Relaxed structures: Fm-3m NaCl(110) on P-62m CaP(10-10)

2 cells of NaCl(110) on 1 of CaP(10-10), with [001] along [0001]; the film is strained by +2.8% and −2.9% in the plane and +0.6% along its normal. The learned potential PET-MAD placed the film on the substrate, for up to three pairs of terminations. DFT then relaxed up to 6 Å on each side of the interface, with the rest of the substrate held and the rest of the film rigid, and the same atoms of each slab alone.

The interface (24 Ca, 20 Cl, 20 Na and 24 P atoms), relaxed in r2SCAN+rVV10:
88
Lattice="5.7042 0 0 0 7.626 0 0 0 60.48" pbc="T T F"
Ca 2.852 5.466 7.889
P 1.105 7.566 7.923
P 4.591 7.575 7.922
Ca 0.001 2.434 8.165
P 1.726 3.79 10.009
P 3.979 3.786 10.006
Ca 2.852 1.046 10.056
Ca 5.702 6.144 10.125
Ca 0 2.622 12.119
P 1.147 0 12.269
P 4.557 0 12.269
Ca 2.852 5.176 12.429
Ca 2.852 1.363 14.311
P 1.147 3.813 14.471
P 4.557 3.813 14.471
Ca 0 6.451 14.637
P 1.734 0 16.672
P 3.97 0 16.672
Ca 0 2.349 16.672
Ca 2.852 4.9 16.672
Ca 0 6.451 18.707
P 1.147 3.813 18.873
P 4.557 3.813 18.873
Ca 2.852 1.363 19.033
Ca 2.852 5.176 20.915
P 1.147 0 21.075
P 4.557 0 21.075
Ca 0 2.638 21.242
Ca 2.852 1.087 23.276
P 1.734 3.813 23.276
P 3.97 3.813 23.276
Ca 0 6.162 23.276
Ca 0 2.638 25.311
P 1.147 0 25.478
P 4.557 0 25.478
Ca 2.852 5.176 25.637
Ca 2.845 1.363 27.519
P 1.156 3.815 27.624
P 4.556 3.823 27.653
Ca 0.003 6.448 27.848
Ca 5.675 2.341 29.805
Ca 2.871 4.88 29.842
P 1.727 0.014 29.876
P 3.961 7.621 29.995
P 1.155 3.83 31.804
Ca 0.071 6.331 31.824
P 4.636 3.717 32.118
Ca 2.717 1.576 32.215
Na 2.84 4.943 33.8
Cl 1.575 7.263 33.938
Na 5.22 2.717 34.85
Cl 2.261 2.728 35.096
Na 2.043 0.704 36.794
Cl 4.915 0.767 36.801
Cl 4.871 4.637 36.768
Na 1.976 4.488 37.059
Na 4.846 2.647 38.768
Cl 2.029 6.473 38.805
Na 4.88 6.5 38.768
Cl 2.001 2.601 38.885
Na 2.011 0.735 40.813
Cl 4.864 0.735 40.813
Na 2.011 4.548 40.813
Cl 4.864 4.548 40.813
Cl 2.011 2.642 42.788
Na 4.864 2.642 42.788
Cl 2.011 6.455 42.788
Na 4.864 6.455 42.788
Na 2.011 0.735 44.763
Cl 4.864 0.735 44.763
Na 2.011 4.548 44.763
Cl 4.864 4.548 44.763
Cl 2.011 2.642 46.738
Na 4.864 2.642 46.738
Cl 2.011 6.455 46.738
Na 4.864 6.455 46.738
Na 2.007 0.736 48.691
Cl 4.864 0.734 48.737
Na 2.007 4.549 48.691
Cl 4.864 4.547 48.737
Cl 2.013 2.643 50.683
Cl 2.013 6.455 50.683
Na 4.871 2.644 50.77
Na 4.871 6.457 50.77
Na 2.014 0.733 52.523
Na 2.014 4.546 52.523
Cl 4.867 0.735 52.709
Cl 4.867 4.548 52.709

The strained slab of Fm-3m NaCl(110) alone (20 Cl and 20 Na atoms), relaxed in r2SCAN+rVV10:
40
Lattice="5.7042 0 0 0 7.626 0 0 0 32" pbc="T T F"
Cl 1.976 2.627 7.067
Cl 1.976 6.44 7.067
Na 4.826 2.628 7.251
Na 4.826 6.441 7.251
Na 1.976 0.723 9.005
Na 1.976 4.536 9.005
Cl 4.827 0.724 9.092
Cl 4.827 4.537 9.092
Cl 1.975 2.628 11.04
Cl 1.975 6.441 11.04
Na 4.828 2.63 11.081
Na 4.828 6.443 11.081
Na 1.976 0.723 13.037
Cl 4.828 0.723 13.037
Na 1.976 4.536 13.037
Cl 4.828 4.536 13.037
Cl 1.976 2.629 15.012
Na 4.828 2.629 15.012
Cl 1.976 6.442 15.012
Na 4.828 6.442 15.012
Na 1.976 0.723 16.987
Cl 4.828 0.723 16.987
Na 1.976 4.536 16.987
Cl 4.828 4.536 16.987
Cl 1.976 2.629 18.962
Na 4.828 2.629 18.962
Cl 1.976 6.442 18.962
Na 4.828 6.442 18.962
Na 1.972 0.724 20.915
Na 1.972 4.537 20.915
Cl 4.829 0.722 20.961
Cl 4.829 4.535 20.961
Cl 1.977 2.63 22.907
Cl 1.977 6.443 22.907
Na 4.836 2.631 22.994
Na 4.836 6.444 22.994
Na 1.979 0.721 24.747
Na 1.979 4.534 24.747
Cl 4.832 0.723 24.933
Cl 4.832 4.536 24.933
